Relaxed crystal structures

Na2CrO2 (P-3m1), relaxed in r2SCAN:
{"group": "P-3m1", "cell": {"a": 3.021, "c": 8.49}, "sites": [["Cr", "1a", 0, 0, 0], ["O", "2d", "1/3", "2/3", 0.1224], ["Na", "2d", "1/3", "2/3", 0.6892]]}

Na2CrO2 (P-3m1), relaxed in r2SCAN:
{"group": "P-3m1", "cell": {"a": 3.022, "c": 16.927}, "sites": [["Na", "1a", 0, 0, 0], ["O", "2d", "1/3", "2/3", 0.0938], ["Cr", "2d", "1/3", "2/3", 0.8451], ["O", "2c", 0, 0, 0.2163], ["Na", "2d", "1/3", "2/3", 0.3107], ["Na", "1b", 0, 0, 0.5]]}

Na7Cr4O8 (P-3m1), relaxed in r2SCAN:
{"group": "P-3m1", "cell": {"a": 3.01, "c": 30.713}, "sites": [["Na", "1a", 0, 0, 0], ["O", "2d", "1/3", "2/3", 0.0517], ["Cr", "2d", "1/3", "2/3", 0.9144], ["O", "2c", 0, 0, 0.1194], ["Na", "2d", "1/3", "2/3", 0.1712], ["O", "2d", "1/3", "2/3", 0.7771], ["Cr", "2c", 0, 0, 0.2568], ["O", "2d", "1/3", "2/3", 0.2908], ["Na", "2d", "1/3", "2/3", 0.6572], ["Na", "2d", "1/3", "2/3", 0.4472]]}

Na5Cr3O6 (R-3m), relaxed in r2SCAN:
{"group": "R-3m", "cell": {"a": 3.005, "c": 66.778}, "sites": [["Cr", "3a", 0, 0, 0], ["O", "6c", 0, 0, 0.0632], ["Na", "6c", 0, 0, 0.1184], ["O", "6c", 0, 0, 0.2389], ["Na", "6c", 0, 0, 0.2939], ["O", "6c", 0, 0, 0.3489], ["Cr", "6c", 0, 0, 0.4121], ["Na", "3b", 0, 0, 0.5]]}

Na9Cr5O10 (P-3m1), relaxed in r2SCAN:
{"group": "P-3m1", "cell": {"a": 3.012, "c": 39.194}, "sites": [["Cr", "1a", 0, 0, 0], ["O", "2d", "1/3", "2/3", 0.0265], ["Na", "2d", "1/3", "2/3", 0.933], ["O", "2c", 0, 0, 0.1076], ["Cr", "2d", "1/3", "2/3", 0.1341], ["O", "2d", "1/3", "2/3", 0.8393], ["Na", "2c", 0, 0, 0.2015], ["Na", "2d", "1/3", "2/3", 0.2835], ["Na", "2d", "1/3", "2/3", 0.6345], ["O", "2c", 0, 0, 0.4063], ["Cr", "2d", "1/3", "2/3", 0.433], ["O", "2d", "1/3", "2/3", 0.5405], ["Na", "1b", 0, 0, 0.5]]}
